Relaxed surfaces of V4N (P3121)

Miller indices refer to the conventional cell with roughly a = 2.8 Å, c = 26.3 Å. A slab's termination, or an adsorbate's site, needn't be the most stable one. Unless it was free, the lattice is the bulk crystal's, which may come from another functional.

A (01-17) slab (18 N and 72 V atoms), relaxed in r2SCAN:
90
Lattice="2.8154 0 0 -1.4077 30.7147 0 0 0 25.8192" pbc="T T F"
N 0.298 29.417 7.338
N -0.221 19.554 7.616
V -1.054 28.072 7.579
V 0.247 0.015 7.658
V 0.729 23.507 7.742
V 0.101 25.557 7.696
V 1.127 18.201 7.833
N -0.063 9.695 7.946
V 1.225 20.9 7.888
V 1.414 5.654 7.972
V -0.176 15.686 7.988
V 1.971 13.611 8.055
V 1.343 8.368 8.213
V 1.363 11.043 8.237
V 0.084 3.764 8.856
N 0.196 0.183 9.502
V 0.221 29.441 9.504
V 1.569 1.688 9.582
V -0.001 6.621 9.646
V 1.204 27.049 9.655
V -0.192 19.52 9.782
N 1.243 20.927 9.805
V -0.781 24.743 9.756
V 1.591 17.145 9.928
V -0.122 22.374 9.861
V 0.712 14.853 10.046
V -0.01 9.619 10.089
N 1.393 11.06 10.13
V -0.023 12.504 10.194
V 1.469 4.863 10.729
V 1.425 7.861 11.422
V 0.143 0.108 11.494
N 1.516 1.518 11.558
V 0.081 2.928 11.666
V -0.365 28.42 11.703
V 1.244 20.882 11.821
V 0.47 26.108 11.771
N -0.144 22.274 11.878
V 1.258 23.681 11.926
V 0.337 18.474 12.005
V 1.435 10.957 12.098
V -0.517 16.181 12.075
N 0.043 12.367 12.186
V 1.484 13.786 12.251
V 0.035 6.108 12.575
V 0.035 9.098 13.244
V 1.484 1.42 13.568
N 0.043 2.84 13.633
V 1.435 4.249 13.721
V 0.891 29.739 13.744
V -1.071 27.447 13.814
V -0.15 22.24 13.893
N 1.263 23.647 13.941
V 1.878 19.813 14.048
V -0.164 25.039 13.998
V 1.043 17.501 14.117
V 0.081 12.278 14.153
N 1.516 13.688 14.261
V 0.143 15.098 14.325
V 1.425 7.345 14.397
V 1.469 10.343 15.09
V -0.023 2.702 15.625
N 1.393 4.147 15.689
V -0.01 5.587 15.73
V 0.712 0.354 15.773
V 0.183 28.775 15.891
V 1.286 23.547 15.958
N -0.165 24.994 16.014
V 1.216 26.401 16.037
V 0.627 21.177 16.063
V -0.001 8.585 16.173
V 1.569 13.518 16.237
V -0.204 18.872 16.164
N 0.196 15.023 16.317
V 1.628 16.48 16.315
V 0.084 11.442 16.963
V 1.363 4.163 17.582
V 1.343 6.838 17.607
V 1.971 1.595 17.764
V 1.414 9.552 17.847
V 1.231 30.235 17.832
N -0.063 5.512 17.873
V -0.182 25.021 17.931
V -0.281 27.72 17.986
V 1.509 20.364 18.124
V -0.679 22.414 18.077
V 0.247 15.191 18.161
V 0.354 17.849 18.24
N 1.187 26.367 18.203
N 1.706 16.504 18.481

A (01-16) slab (15 N and 60 V atoms), relaxed in r2SCAN:
75
Lattice="2.8154 0 0 0 29.4297 0 0 0 24.2645" pbc="T T F"
N 2.733 9.87 7.441
V 1.296 8.507 7.667
N 2.592 19.594 7.71
V 1.353 11.191 7.819
V 2.013 13.733 7.783
V 2.677 15.739 7.833
V 1.126 18.234 7.842
V 0.689 23.509 8.05
N 0.257 29.422 7.976
V 1.22 20.921 8.064
V 0.067 25.546 8.104
V 1.714 28.067 8.121
V 0.405 3.814 8.167
V 1.603 1.323 8.328
V 0.03 6.642 8.75
V 2.814 9.618 9.55
N 1.396 11.057 9.709
V 1.571 4.875 9.857
V 2.796 12.487 9.883
V 0.739 14.804 9.889
V 1.607 17.074 9.899
V 2.617 19.431 9.87
N 1.238 20.83 9.982
V 2.684 22.268 10.123
V 1.989 24.614 10.134
V 1.152 26.901 10.15
V 0.176 29.278 10.125
N 1.559 1.277 10.229
V 0.118 2.715 10.417
V 1.422 7.731 10.66
V 0.044 5.89 11.702
V 1.453 10.79 11.666
N 0.067 12.187 11.867
V 1.495 13.6 12.015
V 2.355 15.985 11.994
V 0.391 18.261 12.032
V 1.238 20.654 12.002
N 2.654 22.044 12.132
V 1.495 1.058 12.25
V 0.391 25.826 12.232
V 1.238 23.434 12.263
V 2.355 28.103 12.271
N 0.067 2.471 12.398
V 1.453 3.868 12.599
V 0.044 8.768 12.563
V 1.422 6.927 13.605
V 0.118 11.943 13.847
N 1.559 13.381 14.036
V 0.176 14.81 14.14
V 1.152 17.186 14.115
V 1.989 19.473 14.131
V 2.684 21.82 14.141
N 1.238 23.258 14.283
V 2.796 2.171 14.381
V 1.571 9.783 14.407
V 2.617 24.657 14.395
V 1.607 27.014 14.366
V 0.739 29.283 14.376
N 1.396 3.602 14.555
V 2.814 5.04 14.714
V 0.03 8.016 15.514
V 1.603 13.335 15.937
V 0.405 10.844 16.097
V 1.714 16.021 16.143
V 0.067 18.541 16.161
V 0.689 20.579 16.215
V 1.22 23.166 16.2
N 0.257 14.666 16.288
V 1.353 3.467 16.445
V 1.126 25.854 16.422
V 2.677 28.349 16.431
V 2.013 0.925 16.482
V 1.296 6.151 16.597
N 2.592 24.494 16.554
N 2.733 4.788 16.824

A (01-13) slab (15 N and 60 V atoms), relaxed in r2SCAN:
75
Lattice="2.8154 0 0 -1.4077 26.563 0 0 0 25.8684" pbc="T T F"
V 1.34 13.068 7.557
V 1.198 6.697 7.794
N -0.187 8.086 7.794
V 0.266 22.172 7.794
V -0.127 15.577 7.916
N 1.336 16.941 8.041
V -1.108 24.551 8.162
V 1.25 9.289 8.417
N 0.24 25.909 8.359
V -0.037 4.759 8.474
V -0.061 18.147 8.678
V 2.051 11.829 8.94
V 0.194 0.574 9.003
V 1.609 2.906 9.076
V -0.702 20.661 9.275
V 0.175 14.077 9.646
V -0.078 7.488 9.832
V 1.213 22.924 9.843
V 1.287 16.379 10.133
N 1.35 8.882 10.249
V 0.174 25.263 10.403
N -0.107 17.701 10.544
V 1.416 5.473 10.557
V -0.038 10.242 10.726
N 0.144 0.038 10.846
V 1.314 19.066 10.999
V 0.091 3.524 11.148
V 1.502 1.368 11.395
V 0.8 12.545 11.353
V 0.494 21.369 11.593
V 1.721 14.73 11.962
V 1.421 8.222 12.106
V -0.414 23.575 12.159
V -0.125 17.072 12.471
N 0.038 9.545 12.617
V 0.037 6.107 12.655
V -1.338 25.894 12.748
N 1.299 18.38 12.934
V 1.477 10.867 13.12
V 1.445 4.09 13.214
N 1.446 0.653 13.251
V -0.125 19.688 13.397
V -0.414 13.185 13.71
V 0.013 1.975 13.762
V -1.094 22.031 13.906
V 0.494 15.392 14.275
V 0.095 8.829 14.474
V 0.8 24.215 14.516
V 1.499 6.673 14.72
V 1.314 17.694 14.87
N 1.552 10.159 15.022
V -0.038 26.518 15.142
V 0.008 4.724 15.311
N -0.107 19.059 15.324
V 0.174 11.497 15.465
N -0.058 1.315 15.619
V 1.287 20.381 15.735
V 1.33 2.709 16.036
V 1.213 13.836 16.025
V 0.175 22.683 16.222
V -0.702 16.099 16.594
V 0.201 7.291 16.792
V 1.601 9.623 16.865
V -0.765 24.931 16.929
V -0.061 18.613 17.19
V 1.371 5.438 17.395
V 2.658 0.908 17.451
N 0.24 10.851 17.51
V 1.708 12.209 17.707
N 1.336 19.819 17.827
V -0.127 21.183 17.952
N 1.221 2.111 18.074
V 2.606 3.5 18.074
V 0.266 14.588 18.075
V 1.34 23.692 18.312
